Relaxed structures: AlAs0.0625P0.9375/In0.25Ga0.75P on GaAs(110)

Each layer is strained to the substrate's lattice, and an alloy is one quasirandom cell.

A superlattice of the two layers (Al32As2Ga24In8P62), relaxed in r2SCAN:
128
Lattice="7.9917 0 0 0 11.302 0 0 0 30.7734" pbc="T T T"
Al 3.995 0.003 0.925
P 2.006 4.279 0.941
Al 0 5.647 0.936
Al 3.994 5.66 0.928
P 5.986 9.916 0.923
Al -0.001 11.265 0.898
P 5.984 4.286 0.955
P 2.004 9.918 0.958
P 3.996 1.446 2.836
As 7.99 1.454 2.837
Al 2.041 2.86 2.847
P 0 7.098 2.836
P 3.995 7.099 2.837
Al 5.992 8.476 2.831
Al 5.95 2.862 2.852
Al 1.998 8.475 2.85
Al 3.996 0.001 4.744
Al -0.001 5.656 4.742
Al 3.996 5.664 4.748
P 5.987 9.911 4.745
P 2.005 4.287 4.752
P 5.986 4.288 4.756
P 2.005 9.914 4.753
Al -0.001 11.268 4.776
P 0 1.448 6.638
P 3.997 1.447 6.646
Al 2 2.828 6.644
Al 5.992 2.827 6.644
P 0 7.098 6.646
P 3.996 7.101 6.643
Al 2.005 8.468 6.644
Al 5.988 8.468 6.645
Al 3.997 0.001 8.548
P 2.007 4.287 8.537
P 5.987 4.287 8.533
Al 3.997 5.667 8.54
P 2.006 9.914 8.535
P 5.988 9.912 8.544
Al 0.001 11.267 8.497
Al 0 5.657 8.551
As 0.001 1.446 10.435
Al 2.041 2.856 10.44
Al 5.954 2.857 10.435
P 3.997 7.111 10.447
Al 1.998 8.483 10.442
P 3.998 1.442 10.459
P 0.002 7.102 10.457
Al 5.997 8.484 10.462
P 2.014 4.285 12.34
P 5.983 4.292 12.328
Al 3.998 5.654 12.338
Al 3.998 0.003 12.376
Al 0.003 5.649 12.356
P 2.007 9.915 12.35
P 5.99 9.914 12.387
Al 0.004 11.276 12.387
P 0.001 1.528 14.185
Al 2.017 2.85 14.244
Al 5.983 2.842 14.214
P 3.999 7.063 14.245
Al 2.023 8.43 14.214
P 4.006 1.441 14.291
P 0.003 7.096 14.26
Al 5.975 8.425 14.26
P 2 4.327 16.112
P 5.997 4.294 16.085
P 2.097 9.848 16.08
Ga 4.017 5.654 16.169
Ga 7.975 5.662 16.17
P 5.898 9.759 16.212
Ga 4.015 11.236 16.173
In 7.972 11.233 16.161
P 3.997 1.226 18.157
In 2.019 2.814 18.157
In 5.975 2.814 18.153
P 4.088 6.954 18.172
P 7.898 6.979 18.162
In 2.012 8.422 18.166
Ga 5.976 8.415 18.187
P 0 1.31 18.252
Ga 4.011 5.647 20.148
Ga 7.974 5.657 20.148
P 5.994 9.856 20.126
P 2.008 4.336 20.181
P 5.982 4.311 20.194
P 1.995 9.939 20.203
Ga 4.009 11.251 20.153
Ga 7.978 11.262 20.166
P 4.009 1.431 22.043
P 7.981 1.515 21.969
Ga 2.01 2.846 22.027
Ga 5.981 2.833 22.028
P 0 7.102 22.043
P 3.994 7.077 22.029
Ga 2.014 8.436 22.027
Ga 5.976 8.426 22.031
P 1.997 4.316 23.903
P 5.992 4.29 23.891
Ga 4.011 5.647 23.938
Ga 7.973 5.652 23.936
P 2.093 9.85 23.894
Ga 4.01 11.239 23.932
P 5.897 9.767 23.977
In 7.972 11.238 23.951
P 3.996 1.228 25.919
P 4.086 6.936 25.949
P 7.895 6.971 25.927
Ga 5.97 8.405 25.943
P 7.99 1.318 26.046
In 2.019 2.818 25.955
In 5.971 2.819 25.962
In 2.012 8.409 25.966
Ga 4.012 5.654 27.944
Ga 7.972 5.664 27.922
P 5.992 9.851 27.872
Ga 4.008 11.248 27.908
Ga 7.973 11.255 27.946
P 2 4.337 27.983
P 5.989 4.306 28.013
P 1.993 9.938 27.992
P 4.001 1.436 29.787
P 7.984 1.435 29.809
Ga 1.996 2.821 29.815
Ga 5.993 2.815 29.847
P 0 7.104 29.816
P 3.993 7.112 29.815
Ga 1.999 8.472 29.843
Ga 5.99 8.463 29.8
